Relaxed structures from a DFT study of an O vacancy near the interface of SiO2 on 4H-SiC(1-100)

They can include metastable forms and reference structures, such as a clean host or a free molecule. Learned potentials proposed many of the starting structures, and made any amorphous part.

A periodic cell (C80H4O68Si112, charge +2), relaxed in r2SCAN:
264
Lattice="12.3112 0 0 0 10.0772 0 -0.1149 0.7693 25.09" pbc="T T T"
Si 7.67 5.186 0.207
Si 4.694 5.349 0.217
C 7.787 7.087 0.204
C 1.487 7.161 0.189
C 4.636 7.216 0.156
H 3.048 10.01 0.172
Si 10.749 5.133 0.334
Si 1.423 5.302 0.256
C 10.755 7.024 0.358
C 3.065 4.605 1.046
C 0.004 4.512 1.139
C 9.179 4.534 1.134
C 6.138 4.58 1.098
Si 3.063 7.75 1.112
Si 6.202 7.791 1.066
Si 0 2.621 1.15
Si 6.135 2.685 1.163
Si 9.207 2.689 1.23
Si 12.284 7.746 1.177
Si 9.237 7.761 1.2
C 3.057 9.615 1.197
C 12.251 9.619 1.178
C 6.189 9.661 1.165
C 9.209 9.652 1.178
Si 3.066 2.644 1.254
Si 4.619 0.169 2.042
Si 1.505 0.155 2.051
Si 7.689 0.186 2.101
Si 10.741 0.174 2.095
C 1.528 2.052 2.061
C 4.605 2.071 2.058
C 7.662 2.082 2.08
C 10.768 2.069 2.068
Si -0.011 5.186 2.936
Si 3.064 5.216 2.918
Si 6.152 5.215 2.908
Si 9.206 5.206 2.925
C -0.007 7.083 2.928
C 3.068 7.098 2.882
C 6.174 7.112 2.855
C 9.229 7.101 2.945
Si 1.524 2.681 3.844
Si 4.603 2.689 3.84
Si 7.678 2.696 3.846
Si 10.764 2.689 3.839
C 1.536 4.571 3.809
C 4.6 4.582 3.785
C 7.675 4.584 3.817
C 10.755 4.577 3.81
Si 1.528 7.72 3.821
Si 4.621 7.729 3.781
Si 7.689 7.729 3.821
Si 10.766 7.72 3.839
C 1.518 9.607 3.821
C 4.609 9.615 3.81
C 7.689 9.615 3.849
C 10.757 9.608 3.848
Si -0.014 0.164 4.729
Si 3.063 0.162 4.708
Si 6.143 0.169 4.718
Si 9.225 0.17 4.74
C -0.014 2.063 4.719
C 3.062 2.062 4.709
C 6.14 2.065 4.706
C 9.226 2.068 4.721
Si 1.526 5.211 5.612
Si 4.598 5.214 5.586
Si 7.682 5.216 5.601
Si 10.758 5.213 5.601
C 1.528 7.102 5.599
C 4.61 7.106 5.565
C 7.686 7.107 5.592
C 10.764 7.103 5.607
Si -0.021 2.693 6.497
Si 3.056 2.688 6.486
Si 6.144 2.691 6.474
Si 9.23 2.694 6.501
C -0.021 4.582 6.494
C 3.064 4.579 6.494
C 6.134 4.579 6.461
C 9.228 4.584 6.489
Si -0.016 7.728 6.506
Si 3.072 7.727 6.484
Si 6.148 7.731 6.475
Si 9.226 7.732 6.497
C -0.015 9.615 6.499
C 3.059 9.615 6.481
C 6.144 9.617 6.482
C 9.23 9.62 6.504
C 4.604 2.064 7.33
C 1.509 2.067 7.366
C 7.684 2.068 7.357
C 10.767 2.077 7.406
Si 1.52 10.249 7.382
Si 4.602 10.246 7.36
Si 7.686 10.251 7.374
Si 10.765 10.254 7.402
Si 6.134 5.213 8.237
C 6.155 7.104 8.243
Si -0.034 5.216 8.291
Si 3.063 5.212 8.291
Si 9.228 5.219 8.275
C -0.024 7.107 8.291
C 3.072 7.105 8.269
C 9.227 7.111 8.273
Si 1.496 2.688 9.139
Si 4.606 2.692 9.084
Si 7.681 2.697 9.125
C 7.671 4.584 9.098
Si 4.632 7.721 9.143
C 4.605 9.604 9.124
C 7.69 9.621 9.142
Si 10.766 2.706 9.2
C 1.498 4.578 9.169
C 4.62 4.582 9.168
C 10.748 4.597 9.227
Si 1.526 7.732 9.158
Si 7.687 7.737 9.154
Si 10.745 7.739 9.194
C 1.512 9.619 9.159
C 10.768 9.628 9.177
C 3.063 2.035 9.911
C 6.126 2.059 9.954
C 9.209 2.068 10.027
Si 3.069 10.216 10.013
Si 6.14 10.253 9.992
Si 9.224 10.262 10.043
C -0.003 2.096 10.127
Si -0.014 10.267 10.085
Si 7.662 5.226 10.846
Si 1.491 5.23 10.946
C 1.53 7.117 10.94
C 4.672 7.104 10.928
C 7.69 7.122 10.94
Si 4.662 5.212 10.981
Si 10.735 5.253 11.045
C 10.725 7.143 11.012
Si 3.046 2.691 11.602
Si 6.086 2.668 11.701
Si 9.221 2.675 11.799
C 3.05 4.578 11.753
C 9.136 4.551 11.781
Si 3.122 7.687 11.782
Si -0.013 7.763 11.814
Si 6.18 7.792 11.829
C 3.078 9.558 11.803
C 6.146 9.664 11.758
C 9.22 9.681 11.828
C 6.222 4.541 11.857
Si 9.178 7.806 11.884
C -0.014 9.623 11.873
Si -0.005 2.751 11.957
C -0.043 4.654 12.004
C 4.534 2.074 12.56
C 7.614 2.11 12.631
Si 4.602 10.263 12.646
C 1.629 2.046 12.652
C 10.742 2.069 12.731
Si 1.565 10.223 12.679
Si 7.653 10.324 12.666
Si 10.756 10.272 12.767
O 8.723 4.924 13.161
O 3.305 6.914 13.239
O -0.019 7.133 13.335
Si 7.17 4.436 13.516
Si 3.031 5.321 13.456
O 6.371 7.493 13.464
O 8.959 7.552 13.521
Si 0.136 5.555 13.697
H 10.657 2.444 13.761
O 7.311 2.825 13.887
O 2.162 2.503 13.955
Si 3.81 2.753 14.083
H 4.632 9.822 14.056
O 1.619 5.233 14.24
O 1.654 9.741 14.223
O 7.609 9.726 14.186
O 4.051 4.378 14.321
Si 7.638 8.099 14.333
O 10.768 9.74 14.32
O 6.677 5.123 14.863
O 11.562 5.345 15.071
O 4.292 2.045 15.435
O 2.71 7.765 15.722
Si 1.692 9.029 15.658
Si 11.125 9.383 15.85
O 7.609 7.854 15.94
O 0.182 8.517 15.994
Si 6.038 5.226 16.329
O 4.989 6.454 16.328
O 11.11 3.18 16.355
Si 11.236 4.769 16.518
O 11.46 0.661 16.646
O 9.908 8.711 16.648
O 2.231 10.133 16.739
Si 4.21 2.834 16.828
Si 3.941 7.579 16.762
O 2.847 3.768 16.907
O 5.404 3.871 16.957
O 4.593 9.075 17.006
O 9.998 5.466 17.214
Si 8.431 8.43 17.246
O 7.279 5.412 17.299
Si 11.592 2.027 17.386
Si 3.573 10.193 17.659
O 0.838 2.326 17.801
O 0.205 4.843 17.778
O 4.134 1.626 17.896
Si 1.598 3.731 17.86
O 7.713 9.726 17.961
Si 8.626 5.644 18.082
O 3.253 7.159 18.182
O 8.588 7.25 18.391
O 10.717 2.159 18.726
O 8.675 4.478 19.209
O 3.241 9.666 19.152
O 1.904 4.328 19.348
Si 3.371 8.09 19.506
Si 7.871 10.336 19.489
O 7.597 1.906 19.724
Si 0.396 4.837 19.668
O 9.459 10.059 19.713
O 4.821 7.796 20.119
O 11.778 8.675 20.239
Si 10.955 2.375 20.315
Si 8.254 3.337 20.312
O 11.963 3.647 20.403
O 0.075 6.206 20.353
O 2.106 7.759 20.43
O 6.929 9.416 20.476
Si 10.619 9.689 20.766
Si 0.574 7.681 20.871
O 11.441 1.01 21.027
O 9.605 2.825 21.035
Si 6.085 8.134 21.058
O 6.936 6.769 21.23
O 7.556 4.252 21.474
O 9.751 9.037 21.949
Si 7.745 5.723 22.173
O 9.219 6.466 22.319
O 0.599 7.855 22.471
O 5.467 8.37 22.525
Si 9.403 7.928 23.047
O 2.919 8.946 23.109
Si 1.373 8.755 23.583
Si 4.459 8.955 23.611
O 0.726 10.261 23.628
O 7.302 5.532 23.732
O 1.556 5.35 23.824
O 4.294 5.399 23.795
O 4.942 10.518 23.757
O 7.639 0.91 23.859
O 10.489 0.87 23.887
O 8.031 8.269 23.903
H 10.683 5.489 24.01
O 10.687 8.117 24.031
Si 2.944 4.642 24.208
Si 11.984 1.015 24.548
Si 6.169 1.128 24.562
Si 9.067 1.207 24.602
O 2.955 3.108 24.666
O -0.051 2.63 24.758
O 5.962 2.74 24.767
O 9.087 2.83 24.814

A periodic cell (C80H4O68Si112, charge +2), relaxed in r2SCAN:
264
Lattice="12.3112 0 0 0 10.0772 0 -0.1149 0.7693 25.09" pbc="T T T"
Si 7.594 5.146 0.139
Si 4.478 5.262 0.086
C 7.782 7.055 0.139
C 4.601 7.186 0.113
H 3.022 10.035 0.146
C 1.471 7.19 0.213
Si 10.719 5.12 0.316
Si 1.449 5.296 0.271
C 10.723 7.018 0.324
Si 2.992 2.79 1.046
C 6.042 4.578 1.005
Si 6.136 7.783 1.046
Si 6.072 2.694 1.102
Si 12.27 2.657 1.136
C 9.127 4.542 1.108
C 3.007 4.681 1.139
Si 3.042 7.768 1.107
C 6.157 9.657 1.13
Si 9.16 2.694 1.205
C 12.277 4.547 1.156
Si 9.195 7.793 1.204
Si 12.274 7.783 1.173
C 3.029 9.635 1.17
C 9.181 9.663 1.157
C 12.215 9.65 1.171
Si 1.484 0.205 2.019
Si 4.573 0.214 1.996
C 1.51 2.097 2.001
C 4.522 2.109 1.961
C 7.609 2.091 2.047
Si 7.643 0.2 2.073
Si 10.71 0.201 2.083
C 10.722 2.091 2.057
Si 6.085 5.221 2.836
C 6.138 7.122 2.829
Si 9.16 5.216 2.892
Si 12.262 5.21 2.926
Si 3.026 5.254 2.906
C 3.04 7.144 2.893
C 9.193 7.115 2.923
C 12.266 7.11 2.921
Si 1.498 2.716 3.788
Si 4.548 2.717 3.763
Si 7.631 2.714 3.809
Si 10.723 2.713 3.819
C 1.495 4.606 3.817
C 4.566 4.608 3.776
C 7.623 4.604 3.776
C 10.709 4.602 3.8
Si 7.643 7.749 3.804
Si 10.736 7.748 3.831
Si 1.501 7.758 3.808
Si 4.584 7.763 3.767
C 1.487 9.645 3.8
C 7.655 9.633 3.828
C 10.721 9.632 3.838
C 4.582 9.651 3.78
Si 3.032 0.196 4.684
Si 6.106 0.2 4.694
Si 9.187 0.195 4.725
Si 12.267 0.197 4.712
C 3.028 2.091 4.68
C 6.091 2.091 4.67
C 9.181 2.091 4.703
C 12.268 2.093 4.694
Si 1.491 5.236 5.595
Si 4.572 5.237 5.56
Si 7.642 5.236 5.566
Si 10.721 5.236 5.582
C 1.498 7.131 5.589
C 4.586 7.134 5.553
C 7.656 7.128 5.573
C 10.732 7.126 5.597
Si 6.106 2.716 6.444
C 6.105 4.603 6.449
Si 3.027 2.717 6.455
Si 9.193 2.717 6.48
Si 12.263 2.718 6.471
C 3.038 4.607 6.479
C 9.189 4.606 6.47
C 12.255 4.607 6.485
Si 3.044 7.753 6.471
Si 6.118 7.758 6.462
Si 9.194 7.756 6.485
Si 12.268 7.754 6.495
C 3.035 9.642 6.465
C 6.119 9.644 6.467
C 9.2 9.643 6.494
C 12.269 9.641 6.486
C 4.573 2.09 7.32
C 7.648 2.092 7.344
Si 4.574 10.272 7.348
C 1.485 2.091 7.351
C 10.737 2.099 7.387
Si 1.493 10.273 7.371
Si 7.657 10.276 7.367
Si 10.738 10.277 7.393
Si 6.111 5.238 8.221
C 6.136 7.13 8.231
Si 3.041 5.236 8.271
Si 9.197 5.242 8.253
Si 12.253 5.239 8.273
C 3.052 7.13 8.259
C 9.202 7.133 8.26
C 12.265 7.129 8.279
Si 1.477 2.711 9.124
Si 4.579 2.719 9.075
Si 7.651 2.721 9.114
C 7.646 4.607 9.093
Si 4.612 7.746 9.136
Si 7.666 7.762 9.148
C 4.589 9.63 9.115
C 7.673 9.648 9.142
Si 10.745 2.725 9.177
C 1.479 4.6 9.151
C 4.599 4.607 9.158
C 10.719 4.614 9.208
Si 1.503 7.754 9.154
Si 10.723 7.758 9.183
C 1.493 9.641 9.152
C 10.749 9.647 9.174
C 3.043 2.061 9.919
C 6.1 2.084 9.96
C 9.187 2.089 10.017
Si 3.051 10.241 10.011
Si 6.119 10.276 9.998
C -0.024 2.107 10.111
Si -0.032 10.278 10.094
Si 9.212 10.282 10.053
Si 7.64 5.255 10.838
Si 1.476 5.248 10.926
C 1.511 7.138 10.934
C 4.662 7.13 10.922
C 7.676 7.148 10.931
Si 4.639 5.237 10.974
Si 10.72 5.268 11.018
C 10.707 7.157 10.99
Si 3.032 2.718 11.62
Si 6.05 2.695 11.71
C 3.033 4.603 11.748
Si 9.214 2.694 11.781
C 9.109 4.569 11.78
Si 3.105 7.713 11.776
Si -0.038 7.768 11.824
Si 6.171 7.815 11.837
C 3.073 9.585 11.789
C 6.134 9.693 11.767
C 9.223 9.704 11.847
Si -0.024 2.766 11.928
C 6.205 4.563 11.856
Si 9.172 7.825 11.879
C -0.024 9.632 11.893
C -0.054 4.656 11.952
C 4.509 2.105 12.608
C 7.595 2.126 12.649
C 1.612 2.053 12.67
C 10.724 2.091 12.727
Si 1.564 10.219 12.709
Si 4.585 10.29 12.666
Si 7.65 10.329 12.691
Si 10.764 10.296 12.827
O 8.707 4.946 13.146
O 3.297 6.948 13.227
O 12.221 7.108 13.324
Si 7.151 4.477 13.523
Si 3.005 5.359 13.458
O 6.388 7.499 13.459
O 8.976 7.562 13.506
H 10.656 2.499 13.746
Si 0.085 5.518 13.662
O 7.333 2.85 13.871
O 2.11 2.53 13.957
H 4.621 9.828 14.068
Si 3.755 2.796 14.156
O 1.583 5.269 14.197
O 1.75 9.691 14.222
O 7.611 9.718 14.198
O 4.009 4.42 14.331
Si 7.661 8.086 14.349
O 10.852 9.862 14.403
O 6.638 5.137 14.859
O 11.461 5.106 14.905
O 4.169 2.106 15.525
Si 1.797 8.982 15.679
O 2.828 7.719 15.754
O 7.671 7.802 15.935
Si 11.223 9.427 15.938
O 0.265 8.522 15.974
Si 6.162 5.145 16.409
O 11.146 3.097 16.525
Si 11.45 4.688 16.478
O 5.114 6.38 16.519
O 9.976 8.682 16.613
O 2.332 10.095 16.74
O 11.571 0.61 16.877
Si 4.009 7.495 16.864
Si 4.253 2.832 16.977
O 5.567 3.747 16.958
O 4.653 8.989 17.132
O 7.524 5.235 17.221
O 10.232 5.462 17.184
Si 8.527 8.344 17.247
O 3.055 3.88 17.263
O 0.549 4.917 17.295
Si 11.805 2.029 17.548
Si 3.623 10.13 17.736
O 1.049 2.4 17.81
O 4.247 1.536 17.955
Si 1.628 3.907 18.009
Si 8.86 5.527 18.036
O 7.789 9.632 17.956
O 3.242 7.079 18.238
O 8.69 7.137 18.354
O 11.147 2.186 19.012
O 8.926 4.363 19.183
O 3.172 9.581 19.198
Si 8.044 10.202 19.485
O 1.904 4.25 19.582
Si 3.328 8.005 19.567
O 9.626 9.805 19.597
O 7.926 1.778 19.781
O 4.818 7.777 20.147
Si 8.597 3.228 20.323
O 11.706 8.143 20.321
O 2.099 7.591 20.511
O 7.044 9.308 20.465
Si 11.338 2.169 20.62
Si 10.701 9.374 20.715
Si 6.124 8.068 21.04
O 9.933 2.784 21.14
Si 1.267 4.329 21.084
O 0.403 5.726 21.119
Si 0.61 7.336 21.073
O 11.564 10.702 21.084
O 0.25 3.061 21.214
O 6.942 6.668 21.212
O 7.781 4.145 21.433
O 9.687 8.961 21.911
Si 7.787 5.618 22.121
O 9.233 6.397 22.337
O 5.522 8.342 22.52
O 0.566 7.931 22.572
Si 9.363 7.87 23.003
O 2.928 8.955 23.084
Si 2.609 4.497 23.332
Si 1.397 8.812 23.616
Si 4.47 8.931 23.569
O 3.981 5.428 23.665
O 7.283 5.461 23.673
O 0.777 10.33 23.68
O 4.943 10.5 23.71
O 7.632 0.891 23.832
O 10.48 0.865 23.867
O 1.364 5.437 23.859
O 8.01 8.249 23.895
H 10.67 5.478 23.996
O 10.595 8.144 24.052
Si 6.154 1.121 24.516
Si 11.969 1.052 24.536
O 2.776 3.281 24.489
Si 9.055 1.212 24.564
O 5.946 2.729 24.715
O 12.181 2.671 24.746
O 9.06 2.831 24.793

A periodic cell (C80H4O68Si112, charge +1, net moment 1 μB), relaxed in r2SCAN:
264
Lattice="12.3112 0 0 0 10.0772 0 -0.1149 0.7693 25.09" pbc="T T T"
Si 7.677 5.175 0.19
Si 4.701 5.36 0.224
C 7.79 7.079 0.216
C 1.515 7.198 0.218
C 4.653 7.227 0.171
H 3.068 10.025 0.184
Si 10.765 5.15 0.335
Si 1.439 5.337 0.266
C 10.765 7.041 0.361
C 9.19 4.543 1.132
C 3.077 4.626 1.058
C 6.147 4.585 1.098
Si 3.085 7.769 1.132
Si 6.214 7.795 1.08
Si 0.011 2.652 1.168
Si 6.146 2.693 1.167
Si 9.221 2.7 1.233
C 0.019 4.54 1.152
Si 9.244 7.766 1.206
Si 12.296 7.771 1.179
C 3.074 9.634 1.21
C 12.263 9.645 1.193
C 6.206 9.669 1.173
C 9.224 9.66 1.183
Si 3.077 2.667 1.257
Si 4.635 0.183 2.048
Si 1.519 0.174 2.061
Si 7.704 0.196 2.105
Si 10.752 0.189 2.104
C 1.541 2.072 2.069
C 4.615 2.084 2.061
C 7.675 2.092 2.084
C 10.778 2.086 2.079
Si -0.005 5.206 2.943
Si 3.073 5.231 2.924
Si 6.161 5.225 2.907
Si 9.212 5.216 2.924
C -0.002 7.103 2.934
C 3.079 7.114 2.898
C 6.18 7.121 2.867
C 9.234 7.111 2.952
Si 1.533 2.696 3.85
Si 4.611 2.701 3.843
Si 7.686 2.706 3.849
Si 10.77 2.703 3.846
C 1.543 4.587 3.814
C 4.609 4.593 3.787
C 7.681 4.594 3.817
C 10.76 4.59 3.812
Si 1.535 7.735 3.826
Si 4.63 7.741 3.793
Si 7.695 7.739 3.828
Si 10.771 7.733 3.844
C 1.528 9.622 3.829
C 4.62 9.627 3.817
C 7.697 9.626 3.855
C 10.762 9.622 3.856
Si -0.008 0.177 4.735
Si 3.072 0.175 4.714
Si 6.152 0.18 4.725
Si 9.231 0.182 4.747
C -0.007 2.076 4.722
C 3.071 2.074 4.713
C 6.147 2.076 4.711
C 9.23 2.079 4.726
Si 1.53 5.223 5.614
Si 4.603 5.224 5.587
Si 7.683 5.226 5.601
Si 10.758 5.225 5.601
C 1.531 7.114 5.603
C 4.614 7.117 5.573
C 7.687 7.117 5.597
C 10.766 7.115 5.61
Si -0.018 2.703 6.499
Si 3.062 2.699 6.489
Si 6.147 2.701 6.48
Si 9.229 2.704 6.505
C -0.02 4.592 6.489
C 3.07 4.59 6.49
C 6.136 4.589 6.463
C 9.226 4.593 6.485
Si -0.014 7.739 6.509
Si 3.075 7.738 6.49
Si 6.15 7.742 6.484
Si 9.226 7.743 6.5
C -0.012 9.626 6.502
C 3.065 9.625 6.485
C 6.148 9.628 6.489
C 9.231 9.63 6.509
C 4.607 2.074 7.337
C 1.514 2.075 7.364
C 7.684 2.078 7.364
C 10.768 2.086 7.402
Si 1.523 10.258 7.386
Si 4.606 10.255 7.368
Si 7.688 10.261 7.384
Si 10.767 10.264 7.406
Si 6.131 5.222 8.242
C 6.153 7.114 8.248
Si -0.035 5.224 8.284
Si 3.067 5.22 8.286
Si 9.22 5.227 8.27
C -0.026 7.116 8.287
C 3.073 7.114 8.27
C 9.221 7.12 8.27
Si 1.499 2.695 9.137
Si 4.605 2.702 9.094
Si 7.676 2.706 9.136
C 1.503 4.585 9.144
C 7.665 4.593 9.1
C 4.606 9.612 9.13
C 7.689 9.631 9.149
Si 10.762 2.712 9.195
C 4.617 4.591 9.171
C 10.738 4.603 9.206
Si 1.524 7.741 9.159
Si 4.63 7.729 9.153
Si 7.684 7.746 9.16
Si 10.74 7.747 9.19
C 1.513 9.627 9.159
C 10.766 9.636 9.178
C 3.063 2.044 9.92
C 6.121 2.068 9.969
C 9.207 2.079 10.03
Si 3.069 10.224 10.022
Si 6.138 10.261 10.006
C -0.005 2.095 10.109
Si -0.014 10.269 10.088
Si 9.224 10.272 10.053
Si 1.49 5.234 10.913
Si 7.65 5.233 10.853
C 1.524 7.125 10.931
C 4.665 7.111 10.938
C 7.684 7.131 10.94
Si 4.65 5.218 10.993
Si 10.721 5.257 11.016
C 10.715 7.15 10.993
Si 3.041 2.699 11.619
Si 6.072 2.674 11.726
C 3.034 4.586 11.748
Si 9.215 2.686 11.806
C 9.124 4.562 11.78
Si 3.11 7.695 11.787
Si -0.025 7.765 11.809
Si 6.176 7.799 11.838
C 3.076 9.566 11.806
C 6.141 9.673 11.77
C 9.221 9.691 11.836
Si -0.011 2.754 11.926
C 6.208 4.547 11.863
C -0.04 4.647 11.901
Si 9.178 7.815 11.881
C -0.016 9.626 11.878
C 1.612 2.05 12.646
C 4.518 2.088 12.601
C 7.609 2.115 12.64
C 10.742 2.084 12.718
Si 1.565 10.225 12.693
Si 4.594 10.274 12.666
Si 7.652 10.327 12.681
Si 10.76 10.288 12.782
O 8.691 4.949 13.148
O 3.264 6.92 13.24
O 12.243 7.105 13.307
Si 7.153 4.448 13.533
Si 2.966 5.329 13.46
O 6.38 7.487 13.463
O 8.971 7.558 13.511
Si 0.056 5.499 13.581
H 10.676 2.469 13.746
O 2.117 2.521 13.948
O 7.312 2.835 13.893
Si 3.759 2.773 14.132
H 4.63 9.816 14.07
O 1.527 5.229 14.186
O 1.696 9.737 14.229
O 7.61 9.715 14.194
O 3.987 4.403 14.333
Si 7.652 8.085 14.339
O 10.793 9.796 14.341
O 11.259 5.055 14.666
O 6.647 5.118 14.879
O 4.175 2.079 15.504
O 2.752 7.764 15.741
Si 1.719 9.018 15.674
O 7.634 7.807 15.932
Si 11.156 9.412 15.875
O 0.2 8.52 15.963
Si 11.202 4.69 16.241
O 10.877 3.112 16.411
Si 6.053 5.189 16.378
O 5.025 6.442 16.405
O 9.925 8.703 16.612
O 11.495 0.647 16.727
Si 3.956 7.561 16.817
O 2.23 10.117 16.768
Si 4.145 2.864 16.922
O 0.371 4.973 16.867
O 5.428 3.817 16.964
O 10.011 5.476 16.988
O 2.899 3.891 17.066
O 4.588 9.064 17.084
Si 8.476 8.367 17.238
O 7.319 5.34 17.321
Si 11.598 2.064 17.412
O 0.824 2.51 17.641
Si 1.42 4.018 17.666
Si 3.549 10.18 17.723
O 7.725 9.651 17.942
O 4.112 1.61 17.951
Si 8.74 5.565 17.992
O 3.244 7.127 18.215
O 8.667 7.171 18.355
O 10.92 2.089 18.874
O 8.837 4.387 19.127
O 1.507 4.588 19.188
O 3.174 9.618 19.2
Si 7.93 10.251 19.466
Si 3.299 8.037 19.553
O 9.506 9.879 19.642
O 7.753 1.831 19.723
Si 0.143 4.65 20.088
O 4.756 7.775 20.197
Si 8.446 3.273 20.271
O 11.658 8.299 20.316
O 2.026 7.649 20.447
O 6.942 9.352 20.447
Si 11.151 2.183 20.476
Si 10.601 9.461 20.744
O 0.02 3.221 20.887
O 11.472 0.716 21.077
O 9.762 2.761 21.062
O 0.202 5.901 21.105
Si 0.55 7.477 21.051
Si 6.08 8.092 21.056
O 6.922 6.713 21.235
O 7.706 4.213 21.414
O 9.634 9.009 21.951
Si 7.775 5.671 22.149
O 9.224 6.44 22.348
O 5.521 8.363 22.549
O 0.604 7.989 22.572
Si 9.364 7.907 23.061
O 2.969 8.976 23.124
Si 1.432 8.843 23.632
Si 4.507 8.96 23.616
O 7.313 5.491 23.72
O 0.829 10.362 23.701
O 1.561 5.386 23.839
O 4.298 5.416 23.801
O 4.98 10.526 23.761
O 7.669 0.917 23.868
O 10.527 0.885 23.898
O 8.001 8.261 23.92
H 10.713 5.502 24.015
O 10.65 8.133 24.036
Si 2.942 4.662 24.2
Si 6.2 1.136 24.568
Si 12.013 1.062 24.567
Si 9.098 1.214 24.603
O 2.959 3.132 24.67
O -0.048 2.676 24.777
O 5.981 2.746 24.773
O 9.109 2.836 24.821
